Relaxed structures from a DFT study of an O vacancy near the interface of amorphous Al2O3 on amorphous In3GaZn2O8

They can include metastable forms and reference structures, such as a clean host or a free molecule. Learned potentials proposed many of the starting structures, and made any amorphous part.

A periodic cell (Al52Ga10In30O157Zn20, charge +2), relaxed in r2SCAN:
269
Lattice="11 0 0 0 11 0 0 0 26.1985" pbc="T T T"
O 7.494 9.482 0.249
O 0.316 10.16 0.163
In 8.284 3.515 0.298
Zn 6.846 0.244 0.747
Zn 3.545 0.446 0.667
In 2.553 3.776 0.709
O 5.547 7.176 0.691
O 9.056 5.236 1.057
Ga 5.709 5.278 1.05
In 3.455 7.523 1.093
In 9.353 9.228 1.106
O 5.97 3.238 1.169
O 1.302 7.843 1.183
In 10.842 6.286 1.256
Zn 0.022 2.358 1.516
O 3.825 5.302 1.523
O 3.319 9.745 1.539
O 9.158 2.269 1.698
O 3.43 1.997 1.922
Zn 1.388 9.819 1.897
O 9.304 7.558 2.426
O 5.908 0.119 2.457
O 0.893 0.728 2.528
O 1.292 3.472 2.462
O 8.862 10.567 2.637
In 5.406 2.149 2.814
Zn 8.347 5.667 2.787
O 6.371 5.653 2.865
O 3.71 7.644 3.279
In 4.473 9.684 3.278
Ga 2.31 1.656 3.403
O 0.398 6.346 3.448
Ga 10.38 0.12 3.491
Zn 8.864 2.698 3.526
Zn 4.226 5.114 3.472
O 0.243 9.394 3.597
Zn 2.112 6.966 3.898
O 7.179 1.942 3.997
O 9.391 4.477 4.037
Ga 10.126 7.674 4.103
O 6.156 8.952 4.228
In 7.353 10.686 4.24
O 3.403 0.227 4.289
O 4.731 3.459 4.292
In 0.614 4.309 4.286
O 10.068 1.496 4.626
O 2.663 5.295 4.733
In 6.443 6.936 4.654
O 1.823 2.515 4.965
O 8.54 7.133 5.088
Zn 0.93 9.568 5.341
In 6.345 2.801 5.725
O 6.871 4.967 5.732
O 8.957 10.106 5.662
O 10.978 7.953 5.804
Zn 4.294 0.433 6.023
O 6.353 0.453 6.005
In 8.984 4.963 6.1
In 3.17 3.887 6.153
O 5.074 6.867 6.246
O 0.138 4.779 6.272
In 9.265 1.022 6.538
Zn 1.363 1.486 6.576
O 4.489 2.309 6.629
O 8.233 2.915 6.78
O 1.564 10.486 6.778
In 8.93 8.375 6.969
Zn 0.491 6.492 7.062
Zn 5.886 5.414 7.344
In 4.106 8.147 7.421
O 4.342 10.209 7.602
O 10.837 1.553 7.687
O 2.129 2.91 7.724
O 9.464 6.396 7.666
O 1.956 7.701 7.839
In 6.453 10.738 8.033
O 4.211 4.736 8.102
O 7.169 8.686 8.101
Ga 1.084 9.407 8.193
O 8.382 0.509 8.399
In 3.992 2.577 8.717
O 10.31 9.064 8.686
O 5.961 1.728 8.867
In 7.79 2.771 8.891
O 6.886 4.811 8.943
In 0.427 2.967 9.112
Zn 8.7 5.585 9.274
O 4.463 8.065 9.472
O 9.513 3.82 9.633
Zn 2.33 7.48 9.886
O 1.851 9.624 9.852
O 3.21 1.074 9.951
In 3.979 10.151 9.958
In 4.921 5.163 10.125
In 9.293 0.103 10.196
In 6.671 8.262 10.17
O 6.101 10.326 10.206
Ga 10.236 8.038 10.309
O 1.887 3.691 10.4
O 8.585 7.187 10.418
O 10.85 1.381 10.501
O 0.588 6.87 10.589
Zn 1.478 0.418 10.688
O 4.666 3.201 10.722
Zn 5.988 1.568 10.907
O 7.971 1.68 10.864
O 3.264 6.26 11.082
O 6.09 6.454 11.238
O 9.896 9.509 11.463
Ga 3.04 2.709 11.595
In 9.29 2.9 11.874
In 1.481 5.267 11.852
O 3.744 9.547 12.038
Zn 7.969 6.308 12.149
O 2.127 1.251 12.337
In 4.525 7.476 12.306
O 10.863 4.021 12.416
O 6.303 8.654 12.537
O 7.979 4.464 12.565
O 5.281 1.264 12.678
Zn 5.482 10.384 12.84
O 2.924 4.036 12.867
O 10.02 1.377 13.303
Ga 9.931 8.976 13.272
O 8.704 7.579 13.447
Ga 0.844 1.432 13.612
O 0.625 8.368 13.688
In 2.451 9.475 13.655
O 0.946 5.654 14.021
O 3.427 7.549 13.997
Al 10.962 4.232 14.148
Ga 5.874 2.097 14.183
O 5.69 3.937 14.222
Al 7.548 4.214 14.267
Zn 3.846 4.506 14.381
O 7.692 2.408 14.457
In 7.137 8.498 14.537
O 1.285 10.937 14.582
O 0.905 2.875 14.742
O 6.309 10.416 14.658
O 9.386 9.92 14.788
Al 0.745 7.093 14.928
O 9.429 4.515 14.983
In 9.135 1.083 15.219
O 7.276 5.729 15.315
O 3.056 9.402 15.719
O 10.195 7.26 15.823
Al 3.636 7.653 15.85
O 5.22 1.587 15.895
O 4.036 5.785 15.9
Al 8.962 5.974 15.934
O 5.615 7.699 15.909
O 1.91 6.913 16.21
Al 6.112 0.073 16.26
O 2.979 3.546 16.278
Al 9.749 8.962 16.284
Al 1.801 10.532 16.274
Al 5.765 5.867 16.364
Al 1.196 2.661 16.507
O 8.065 8.475 16.599
O 10.358 2.078 16.71
Al 2.353 5.215 16.682
O 7.791 0.408 16.776
O 2.024 1.157 16.873
Al 4.517 2.886 16.932
O 0.255 9.732 16.929
O 0.607 4.338 17.044
O 5.721 4.195 17.2
Al 9.746 3.595 17.423
O 5.473 9.871 17.382
O 8.858 5.173 17.508
Al 6.52 8.302 17.465
O 8.009 2.9 17.84
O 3.84 7.777 17.85
O 6.599 6.434 17.95
Al 7.24 4.478 18.109
O 2.554 10.274 18.212
Al 7.878 1.24 18.332
Al 4.06 9.434 18.326
O 4.168 2.046 18.424
O 2.511 5.334 18.438
Al 2.499 1.157 18.695
Al 0.791 9.642 18.666
O 1.388 2.603 18.8
Al 2.674 6.997 18.92
Al 1.071 4.407 19.075
O 6.431 0.635 19.178
O 10.149 3.526 19.224
O 1.286 8.024 19.156
O 6.797 8.592 19.23
O 10.111 9.117 19.274
O 9.283 0.907 19.365
Al 10.844 1.881 19.531
O 10.995 5.776 19.487
O 0.75 0.239 19.552
Al 7.181 6.862 19.671
Al 5.018 1.584 19.931
O 7.464 4.777 19.873
Al 10.627 7.471 19.92
Al 9.394 5.076 20.017
O 8.882 6.848 20.066
O 4.498 9.417 20.131
Al 6.341 10.044 20.274
Al 9.424 10.375 20.254
O 3.311 0.922 20.389
O 3.391 6.836 20.523
O 5.887 6.452 20.846
O 5.828 2.908 20.92
O 1.803 4.351 20.885
O 7.924 10.235 21.085
O 0.39 1.945 21.278
Al 6.068 4.709 21.28
Al 4.773 7.822 21.261
Al 0.901 0.226 21.441
O 5.519 0.424 21.408
Al 3.744 10.527 21.474
Al 2.905 5.545 21.607
O 0.119 7.468 21.636
O 2.034 9.867 21.553
O 9.748 4.705 21.739
O 10.365 10.429 21.724
O 6.106 8.813 21.975
Al 1.342 3.138 22.076
Al 6.36 1.793 22.243
O 4.321 4.644 22.207
Al 1.668 8.191 22.381
Al 0.121 5.808 22.57
O 3.592 8.307 22.577
Al 7.517 9.532 22.642
O 8.061 2.197 22.697
O 7.118 4.836 22.801
O 1.896 6.359 22.796
Al 8.674 3.925 22.905
O 2.744 2.448 22.969
O 0.686 4.107 23.345
O 3.913 10.931 23.307
O 0.95 0.455 23.424
Al 10.409 9.999 23.405
Al 4.068 3.481 23.526
O 8.946 8.881 23.468
O 6.986 10.987 23.648
O 5.518 2.453 23.683
Al 2.589 0.915 23.849
O 0.701 8.837 23.87
O 10.123 6.026 24.005
Al 8.285 1.216 24.202
Al 6.516 5.743 24.22
O 4.968 6.432 24.153
Al 4.07 7.882 24.197
Al 5.328 10.757 24.352
O 9.737 0.29 24.531
Al 9.243 7.412 24.464
O 9.244 3.589 24.561
O 7.535 7.087 24.849
O 5.298 9.069 24.85
Al 10.961 4.05 24.926
Al 0.428 0.707 25.279
O 3.945 3.454 25.326
O 2.745 8.026 25.339
O 2.252 0.804 25.532
O 7.408 1.785 25.637
Al 5.642 2.653 25.581
O 6.512 4.582 25.56
Al 0.987 8.508 25.625
O 5.153 0.793 25.796
O 0.262 2.418 25.771
Al 6.497 8.185 25.82
O 10.196 7.855 25.902
O 0.901 4.95 26.175

A periodic cell (Al52Ga10In30O157Zn20, charge +1, net moment 1 μB), relaxed in r2SCAN:
269
Lattice="11 0 0 0 11 0 0 0 26.1985" pbc="T T T"
O 0.351 10.177 0.12
In 8.229 3.524 0.27
O 7.471 9.474 0.28
In 2.544 3.756 0.621
Zn 3.542 0.373 0.716
O 5.508 7.157 0.673
Zn 6.825 0.228 0.843
O 9.173 5.194 0.954
O 5.931 3.185 1.145
Ga 5.706 5.255 1.057
In 3.4 7.447 1.095
O 1.298 7.876 1.133
In 9.343 9.201 1.135
In 10.921 6.278 1.225
Zn 10.864 2.356 1.442
O 3.823 5.237 1.478
O 3.321 9.681 1.603
O 9.025 2.281 1.706
Zn 1.375 9.814 1.904
O 3.401 1.959 1.959
O 1.206 3.469 2.386
O 9.361 7.533 2.428
O 5.805 0.112 2.532
O 0.785 0.748 2.454
O 8.83 10.574 2.629
Zn 8.483 5.646 2.694
In 5.372 2.195 2.849
O 6.519 5.611 2.771
Ga 2.026 1.924 3.195
O 0.493 6.29 3.299
O 3.713 7.397 3.263
In 4.518 9.447 3.312
Ga 10.355 0.068 3.539
Zn 4.165 5.284 3.486
Zn 8.84 2.692 3.561
O 0.26 9.434 3.584
O 7.148 1.921 4.013
O 9.426 4.466 4.027
Ga 10.335 7.697 4.058
O 6.312 8.824 4.11
In 7.339 10.656 4.242
O 4.77 3.595 4.298
In 0.612 4.39 4.282
Zn 2.108 7.047 4.275
O 10.04 1.479 4.618
In 6.662 6.847 4.592
O 3.267 10.427 4.669
O 2.609 5.231 4.76
O 1.836 2.455 4.919
O 8.8 7.192 5.139
Zn 1.572 9.58 5.18
O 0.706 7.789 5.465
In 6.354 2.785 5.739
O 6.995 4.971 5.697
O 8.944 10.073 5.691
Zn 4.294 0.307 6.042
O 6.328 0.344 6.01
In 3.215 3.815 6.098
In 9.065 4.965 6.121
O 5.189 6.846 6.151
O 0.162 4.805 6.3
In 9.298 0.983 6.543
Zn 1.32 1.48 6.594
O 4.496 2.2 6.57
O 8.214 2.884 6.78
O 1.2 10.539 6.786
In 8.829 8.425 7.037
Zn 0.57 6.536 7.051
Zn 5.936 5.376 7.281
In 4.752 8.241 7.493
O 10.751 1.862 7.606
O 2.177 2.878 7.704
O 9.521 6.494 7.667
O 4.347 10.253 7.753
O 1.856 7.696 7.952
O 4.289 4.68 8.056
O 6.962 8.665 8.074
In 6.456 10.861 8.104
Ga 1.051 9.393 8.187
O 8.428 0.453 8.404
In 4.028 2.57 8.695
O 10.239 9.099 8.741
O 6.024 1.823 8.852
In 7.87 2.833 8.889
O 6.938 4.874 8.918
In 0.459 3.067 9.095
Zn 8.732 5.667 9.263
O 4.54 8.06 9.556
O 9.544 3.915 9.677
Zn 2.327 7.386 9.806
O 1.811 9.703 9.852
O 3.26 1.132 10.019
In 3.932 10.148 9.98
In 4.974 5.183 10.088
In 9.33 0.103 10.215
Ga 10.261 8.06 10.347
In 6.681 8.327 10.303
O 6.088 10.4 10.256
O 1.91 3.726 10.401
O 8.577 7.242 10.445
O 10.848 1.449 10.467
Zn 1.468 0.47 10.67
O 4.706 3.233 10.718
O 0.594 6.893 10.697
O 8.003 1.712 10.842
Zn 6.018 1.614 10.917
O 3.274 6.246 11.055
O 6.106 6.429 11.302
O 9.924 9.527 11.516
Ga 3.072 2.7 11.565
In 9.345 2.916 11.848
In 1.503 5.27 11.882
O 3.742 9.546 12.063
Zn 7.979 6.282 12.156
O 2.12 1.264 12.338
In 4.506 7.464 12.289
O 10.891 4.035 12.462
O 6.295 8.671 12.537
O 8.025 4.448 12.605
O 5.294 1.288 12.692
Zn 5.47 10.405 12.835
O 2.938 4.013 12.867
O 10.029 1.383 13.309
Ga 9.938 8.958 13.298
O 8.699 7.566 13.467
Ga 0.855 1.426 13.619
O 0.623 8.341 13.738
In 2.438 9.451 13.657
O 3.429 7.527 14
O 0.992 5.62 14.106
Ga 5.88 2.098 14.205
Al 10.983 4.215 14.194
O 5.707 3.938 14.251
Al 7.569 4.196 14.293
Zn 3.861 4.508 14.364
O 7.695 2.397 14.506
In 7.134 8.495 14.536
O 1.282 10.92 14.586
O 6.303 10.406 14.662
O 0.911 2.846 14.776
O 9.389 9.909 14.808
O 9.452 4.489 15.049
Al 0.752 7.076 14.975
In 9.152 1.071 15.225
O 7.292 5.704 15.345
O 3.059 9.385 15.723
O 5.223 1.573 15.912
O 4.037 5.766 15.9
O 10.199 7.245 15.862
Al 3.643 7.638 15.85
O 5.618 7.678 15.905
Al 8.966 5.964 15.972
Al 6.119 0.06 16.266
O 2.978 3.526 16.302
O 1.923 6.914 16.253
Al 9.746 8.951 16.302
Al 1.801 10.511 16.273
Al 5.766 5.842 16.366
Al 1.208 2.638 16.54
O 8.063 8.455 16.606
O 10.366 2.051 16.739
Al 2.357 5.197 16.68
O 7.799 0.386 16.782
O 2.036 1.128 16.883
Al 4.513 2.866 16.947
O 0.257 9.717 16.94
O 0.607 4.324 17.056
O 5.715 4.177 17.218
Al 9.75 3.584 17.414
O 5.476 9.854 17.381
O 8.862 5.164 17.548
Al 6.516 8.282 17.464
O 8.011 2.883 17.837
O 3.858 7.759 17.855
O 6.595 6.416 17.952
Al 7.238 4.456 18.117
O 2.558 10.248 18.224
Al 7.881 1.223 18.334
Al 4.067 9.416 18.331
O 4.167 2.02 18.437
O 2.517 5.315 18.439
Al 2.499 1.127 18.707
Al 0.798 9.626 18.677
O 1.391 2.584 18.788
Al 2.676 6.981 18.91
Al 1.072 4.391 19.07
O 6.436 0.615 19.181
O 10.152 3.509 19.222
O 1.287 8.004 19.158
O 6.797 8.574 19.227
O 10.116 9.106 19.285
O 9.284 0.892 19.372
Al 10.845 1.864 19.526
O 10.998 5.761 19.49
O 0.755 0.226 19.555
Al 7.178 6.846 19.669
Al 5.017 1.554 19.939
O 7.459 4.752 19.879
Al 10.627 7.454 19.92
Al 9.392 5.061 20.001
O 8.88 6.832 20.052
O 4.5 9.395 20.131
Al 6.344 10.018 20.279
Al 9.43 10.365 20.266
O 3.309 0.896 20.402
O 3.392 6.82 20.515
O 5.886 6.431 20.839
O 5.832 2.875 20.923
O 1.807 4.329 20.874
O 7.927 10.216 21.088
O 0.392 1.933 21.273
Al 6.065 4.685 21.274
Al 4.775 7.799 21.258
O 5.517 0.389 21.405
Al 0.909 0.219 21.457
O 2.027 9.845 21.545
Al 3.741 10.492 21.488
Al 2.905 5.526 21.593
O 0.107 7.451 21.637
O 9.729 4.705 21.731
O 10.37 10.426 21.736
O 6.115 8.787 21.961
Al 1.343 3.124 22.072
Al 6.367 1.748 22.241
O 4.325 4.62 22.178
Al 1.666 8.177 22.377
Al 0.116 5.793 22.563
O 3.597 8.306 22.566
Al 7.514 9.511 22.645
O 8.064 2.167 22.675
O 7.106 4.814 22.798
O 1.897 6.344 22.777
Al 8.657 3.896 22.88
O 2.753 2.443 22.954
O 0.669 4.097 23.323
O 3.918 10.918 23.32
O 0.983 0.458 23.43
Al 10.397 9.977 23.413
Al 4.091 3.459 23.498
O 8.942 8.854 23.464
O 6.986 10.973 23.637
O 5.521 2.408 23.673
O 0.703 8.829 23.849
Al 2.616 0.928 23.869
O 10.14 6.002 24.024
O 4.963 6.411 24.102
Al 8.287 1.21 24.202
Al 6.512 5.733 24.219
Al 4.077 7.869 24.19
Al 5.337 10.737 24.366
O 9.745 0.288 24.512
O 9.217 3.571 24.533
Al 9.242 7.391 24.479
O 5.318 9.043 24.828
Al 10.92 4.099 24.901
O 7.529 7.074 24.858
Al 0.445 0.718 25.268
O 3.957 3.423 25.287
O 2.751 8.025 25.317
O 2.278 0.861 25.558
O 7.389 1.76 25.624
Al 5.624 2.591 25.583
O 6.504 4.582 25.563
Al 0.994 8.534 25.608
O 0.241 2.438 25.74
O 5.141 0.749 25.82
Al 6.489 8.172 25.843
O 10.192 7.881 25.886
O 0.954 4.963 26.101

A periodic cell (Al52Ga10In30O157Zn20), relaxed in r2SCAN:
269
Lattice="11 0 0 0 11 0 0 0 26.1985" pbc="T T T"
O 0.23 10.098 0.133
O 7.449 9.501 0.244
In 8.182 3.505 0.35
Zn 6.803 0.276 0.734
Zn 3.526 0.389 0.673
In 2.542 3.778 0.73
O 5.463 7.213 0.68
O 9.035 5.212 0.991
Ga 5.675 5.312 1.063
In 3.36 7.49 1.119
O 1.231 7.826 1.108
In 9.31 9.152 1.079
O 5.915 3.241 1.158
In 10.845 6.214 1.207
Zn 10.954 2.319 1.526
O 3.798 5.304 1.522
O 3.266 9.701 1.567
O 9.093 2.248 1.714
O 3.378 1.979 1.883
Zn 1.328 9.743 1.914
O 5.803 0.175 2.421
O 1.25 3.429 2.418
O 9.293 7.504 2.393
O 0.823 0.688 2.486
O 8.797 10.525 2.615
In 5.283 2.242 2.847
Zn 8.374 5.635 2.754
O 6.408 5.7 2.821
Ga 2.238 1.608 3.344
O 0.469 6.273 3.272
O 3.646 7.551 3.307
In 4.412 9.619 3.321
Ga 10.328 0.068 3.47
Zn 4.203 5.374 3.542
Zn 8.852 2.704 3.562
O 0.175 9.369 3.562
O 7.081 2.025 3.944
O 9.425 4.479 4.021
Ga 10.258 7.61 4.02
In 7.253 10.811 4.064
O 3.37 0.237 4.242
O 6.186 9.002 4.223
O 4.742 3.631 4.334
In 0.672 4.364 4.251
Zn 2.053 7.112 4.293
O 9.929 1.401 4.621
In 6.623 6.983 4.659
O 2.634 5.309 4.805
O 1.812 2.504 4.9
O 8.744 7.219 5.152
O 0.593 7.676 5.493
Zn 0.586 9.624 5.513
O 6.996 4.993 5.702
In 6.426 2.801 5.771
O 9.685 9.926 5.972
Zn 3.771 0.311 6.143
O 7.095 0.444 6.09
In 3.289 3.791 6.053
In 9.083 4.941 6.119
O 5.232 6.91 6.246
O 0.192 4.716 6.289
Zn 1.275 1.531 6.488
O 4.571 2.094 6.544
In 9.191 0.919 6.587
O 8.3 2.966 6.845
O 1.732 10.518 6.756
Zn 0.635 6.444 7.057
In 8.975 8.352 7.134
Zn 6.004 5.441 7.314
In 4.202 8.168 7.414
O 10.815 1.595 7.635
O 4.475 10.254 7.619
O 2.221 2.848 7.664
O 9.623 6.407 7.69
O 2.049 7.71 7.891
O 4.359 4.642 8.038
In 6.538 10.798 8.075
O 7.206 8.718 8.173
Ga 1.197 9.436 8.196
O 8.47 0.524 8.586
In 4.081 2.549 8.666
O 10.45 9.021 8.735
O 6.053 1.78 8.87
In 7.909 2.801 8.939
In 0.479 2.968 9.021
O 7.004 4.862 8.952
Zn 8.803 5.645 9.296
O 4.539 8.114 9.5
O 9.635 3.894 9.726
Zn 2.454 7.503 9.878
O 1.933 9.691 9.865
O 3.276 1.134 10.011
In 4.045 10.19 9.994
In 5.059 5.163 10.072
In 6.735 8.311 10.23
O 6.152 10.399 10.29
In 9.283 0.18 10.44
O 1.9 3.634 10.376
Ga 10.356 8.08 10.365
O 10.886 1.466 10.527
O 8.692 7.23 10.474
Zn 1.494 0.452 10.675
O 4.722 3.231 10.721
O 0.727 6.931 10.674
Zn 6.055 1.645 10.94
O 8.023 1.838 10.974
O 3.373 6.221 11.043
O 6.17 6.46 11.264
Ga 3.107 2.658 11.566
O 10.026 9.521 11.58
In 1.573 5.228 11.707
In 9.466 3.073 11.874
O 3.769 9.52 12.061
Zn 8.023 6.319 12.168
In 4.577 7.453 12.312
O 2.147 1.233 12.356
O 10.898 4.389 12.621
O 8.05 4.488 12.637
O 6.335 8.672 12.557
O 5.261 1.294 12.687
Zn 5.481 10.406 12.83
O 2.883 4.002 12.851
O 10.03 1.443 13.269
Ga 9.981 8.894 13.351
O 8.715 7.544 13.531
Ga 0.856 1.372 13.617
In 2.432 9.383 13.63
O 0.638 8.172 13.776
O 3.433 7.502 13.993
Ga 5.855 2.11 14.2
O 5.679 3.954 14.21
Al 7.544 4.204 14.301
Al 0.059 4.242 14.357
Zn 3.817 4.511 14.353
O 7.669 2.412 14.519
In 7.146 8.531 14.55
O 1.221 10.825 14.539
O 6.309 10.444 14.652
O 0.876 2.763 14.793
O 1.232 5.448 14.803
O 9.395 9.901 14.817
O 9.466 4.483 15.131
In 9.135 1.081 15.202
Al 0.772 7.092 15.173
O 7.273 5.684 15.374
O 3.115 9.434 15.674
O 5.192 1.595 15.904
O 3.989 5.791 15.869
Al 3.667 7.678 15.86
O 5.61 7.685 15.882
Al 8.934 5.967 16.023
O 10.175 7.251 15.954
Al 1.804 10.49 16.239
Al 6.094 0.085 16.258
O 2.926 3.531 16.273
Al 5.716 5.845 16.36
O 1.961 7.125 16.438
Al 9.71 8.973 16.352
Al 2.228 5.236 16.517
Al 1.184 2.61 16.576
O 8.025 8.473 16.619
O 10.323 2.007 16.744
O 7.781 0.389 16.764
O 2.035 1.103 16.844
Al 4.45 2.887 16.935
O 0.26 9.716 16.916
O 0.511 4.273 17.082
O 5.661 4.188 17.205
Al 9.712 3.574 17.377
O 5.459 9.875 17.366
Al 6.464 8.283 17.467
O 8.825 5.167 17.6
O 7.959 2.89 17.804
O 6.555 6.422 17.941
O 3.939 7.772 17.874
Al 7.181 4.457 18.112
O 2.547 10.236 18.202
Al 7.853 1.232 18.313
O 2.456 5.309 18.325
Al 4.065 9.432 18.335
O 4.136 2.028 18.424
Al 2.48 1.117 18.685
O 1.361 2.562 18.732
Al 0.787 9.621 18.651
Al 2.644 6.974 18.801
Al 1.039 4.391 19.001
O 1.268 8.01 19.149
O 6.403 0.636 19.157
O 10.109 3.485 19.188
O 6.751 8.581 19.228
O 10.076 9.101 19.213
O 9.253 0.878 19.341
O 10.968 5.763 19.431
O 0.732 0.217 19.521
Al 10.809 1.856 19.49
Al 7.135 6.845 19.664
Al 4.995 1.588 19.936
O 7.398 4.768 19.866
Al 9.354 5.053 19.911
Al 10.594 7.449 19.87
O 8.846 6.831 20.005
O 4.465 9.422 20.128
Al 9.388 10.345 20.221
Al 6.304 10.042 20.267
O 3.27 0.919 20.383
O 3.344 6.813 20.451
O 1.769 4.316 20.832
O 5.849 6.453 20.849
O 5.789 2.902 20.931
O 7.891 10.226 21.06
O 0.366 1.923 21.234
Al 4.718 7.81 21.236
Al 6.034 4.702 21.287
Al 0.872 0.21 21.422
O 5.49 0.429 21.378
Al 2.843 5.538 21.549
O 2.004 9.848 21.521
Al 3.712 10.529 21.456
O 9.734 4.671 21.619
O 0.038 7.476 21.596
O 10.337 10.402 21.683
Al 1.281 3.135 22.045
O 6.048 8.835 21.966
O 4.261 4.65 22.184
Al 6.365 1.776 22.262
Al 1.605 8.172 22.339
Al 0.003 5.795 22.494
O 3.526 8.257 22.55
Al 7.447 9.594 22.638
O 8.042 2.304 22.651
O 1.785 6.32 22.731
O 7.081 4.886 22.805
Al 8.698 4.08 22.929
O 2.676 2.461 22.976
O 0.565 4.077 23.318
O 3.883 10.937 23.268
O 0.923 0.441 23.382
Al 10.334 9.99 23.37
Al 4.02 3.488 23.507
O 8.863 8.901 23.451
O 6.945 0.099 23.577
O 5.47 2.467 23.667
Al 2.554 0.904 23.831
O 9.761 5.934 23.776
O 0.634 8.822 23.822
O 4.891 6.433 24.142
Al 8.37 1.437 24.196
Al 6.444 5.767 24.224
Al 4.026 7.902 24.186
Al 5.308 10.803 24.316
Al 9.126 7.396 24.406
O 9.707 0.313 24.479
O 9.223 3.403 24.557
O 5.264 9.105 24.805
Al 10.962 3.838 24.935
O 7.437 7.121 24.857
Al 0.409 0.608 25.266
O 3.89 3.451 25.306
O 2.696 8.031 25.311
O 2.231 0.666 25.503
O 7.355 1.802 25.623
Al 5.584 2.66 25.569
O 6.464 4.6 25.553
Al 0.93 8.477 25.579
O 5.101 0.804 25.772
O 0.272 2.296 25.787
O 10.153 7.769 25.803
Al 6.422 8.224 25.829
O 0.854 4.869 26.092
